Relaxed crystal structures

BiPtS (P213), relaxed in r2SCAN:
{"group": "P2_13", "cell": {"a": 6.353}, "sites": [["Bi", "4a", 0.3723, 0.3723, 0.3723], ["Pt", "4a", 0.0184, 0.0184, 0.0184], ["S", "4a", 0.6147, 0.6147, 0.6147]]}

YPtBi (F-43m), relaxed in r2SCAN:
{"group": "F-43m", "cell": {"a": 6.704}, "sites": [["Bi", "4a", 0, 0, 0], ["Y", "4b", 0.5, 0.5, 0.5], ["Pt", "4c", 0.25, 0.25, 0.25]]}

TlBi2 (P6/mmm), relaxed in r2SCAN:
{"group": "P6/mmm", "cell": {"a": 5.717, "c": 3.389}, "sites": [["Tl", "1a", 0, 0, 0], ["Bi", "2d", "1/3", "2/3", 0.5]]}

TlBiSb (P-6m2), relaxed in r2SCAN:
{"group": "P-6m2", "cell": {"a": 5.622, "c": 3.35}, "sites": [["Tl", "1a", 0, 0, 0], ["Bi", "1d", "1/3", "2/3", 0.5], ["Sb", "1f", "2/3", "1/3", 0.5]]}

TlSnBi (Imm2), relaxed in r2SCAN:
{"group": "Imm2", "cell": {"a": 3.563, "b": 4.204, "c": 12.575}, "sites": [["Bi", "2a", 0, 0, 0], ["Tl", "2a", 0, 0, 0.3111], ["Sn", "2a", 0, 0, 0.6314]]}

TlInBi (P63/mmc), relaxed in r2SCAN:
{"group": "P6_3/mmc", "cell": {"a": 5.59, "c": 6.665}, "sites": [["Tl", "2a", 0, 0, 0], ["Bi", "2c", "1/3", "2/3", 0.25], ["In", "2d", "1/3", "2/3", 0.75]]}

ZrRuBi (F-43m), relaxed in r2SCAN:
{"group": "F-43m", "cell": {"a": 6.426}, "sites": [["Bi", "4a", 0, 0, 0], ["Zr", "4b", 0.5, 0.5, 0.5], ["Ru", "4c", 0.25, 0.25, 0.25]]}

ScRhBi (F-43m), relaxed in r2SCAN:
{"group": "F-43m", "cell": {"a": 6.41}, "sites": [["Bi", "4a", 0, 0, 0], ["Sc", "4b", 0.5, 0.5, 0.5], ["Rh", "4c", 0.25, 0.25, 0.25]]}

ZrPdBi (F-43m), relaxed in PBEsol:
{"group": "F-43m", "cell": {"a": 6.457}, "sites": [["Bi", "4a", 0, 0, 0], ["Zr", "4b", 0.5, 0.5, 0.5], ["Pd", "4c", 0.25, 0.25, 0.25]]}

LiPtBi (F-43m), relaxed in PBEsol:
{"group": "F-43m", "cell": {"a": 6.303}, "sites": [["Bi", "4a", 0, 0, 0], ["Li", "4b", 0.5, 0.5, 0.5], ["Pt", "4c", 0.25, 0.25, 0.25]]}

ZrPtBi (F-43m), relaxed in r2SCAN:
{"group": "F-43m", "cell": {"a": 6.559}, "sites": [["Bi", "4a", 0, 0, 0], ["Zr", "4b", 0.5, 0.5, 0.5], ["Pt", "4c", 0.25, 0.25, 0.25]]}

ThRuBi (F-43m), relaxed in PBEsol:
{"group": "F-43m", "cell": {"a": 6.717}, "sites": [["Bi", "4a", 0, 0, 0], ["Th", "4b", 0.5, 0.5, 0.5], ["Ru", "4c", 0.25, 0.25, 0.25]]}

LaRhBi (F-43m), relaxed in r2SCAN:
{"group": "F-43m", "cell": {"a": 6.858}, "sites": [["Bi", "4a", 0, 0, 0], ["La", "4b", 0.5, 0.5, 0.5], ["Rh", "4c", 0.25, 0.25, 0.25]]}

YRhBi (F-43m), relaxed in r2SCAN:
{"group": "F-43m", "cell": {"a": 6.631}, "sites": [["Bi", "4a", 0, 0, 0], ["Y", "4b", 0.5, 0.5, 0.5], ["Rh", "4c", 0.25, 0.25, 0.25]]}

TlGaBi (P63/mmc), relaxed in r2SCAN:
{"group": "P6_3/mmc", "cell": {"a": 5.401, "c": 6.505}, "sites": [["Tl", "2a", 0, 0, 0], ["Bi", "2c", "1/3", "2/3", 0.25], ["Ga", "2d", "1/3", "2/3", 0.75]]}

ThPtBi (F-43m), relaxed in PBEsol:
{"group": "F-43m", "cell": {"a": 6.849}, "sites": [["Bi", "4a", 0, 0, 0], ["Th", "4b", 0.5, 0.5, 0.5], ["Pt", "4c", 0.25, 0.25, 0.25]]}

CaPtBi (F-43m), relaxed in PBEsol:
{"group": "F-43m", "cell": {"a": 6.702}, "sites": [["Bi", "4a", 0, 0, 0], ["Ca", "4b", 0.5, 0.5, 0.5], ["Pt", "4c", 0.25, 0.25, 0.25]]}

TlInBi (Imm2), relaxed in r2SCAN:
{"group": "Imm2", "cell": {"a": 3.436, "b": 4.253, "c": 12.723}, "sites": [["Bi", "2a", 0, 0, 0], ["Tl", "2a", 0, 0, 0.3201], ["In", "2a", 0, 0, 0.6416]]}

ThRuBi (F-43m), relaxed in r2SCAN:
{"group": "F-43m", "cell": {"a": 6.782}, "sites": [["Bi", "4a", 0, 0, 0], ["Th", "4b", 0.5, 0.5, 0.5], ["Ru", "4c", 0.25, 0.25, 0.25]]}
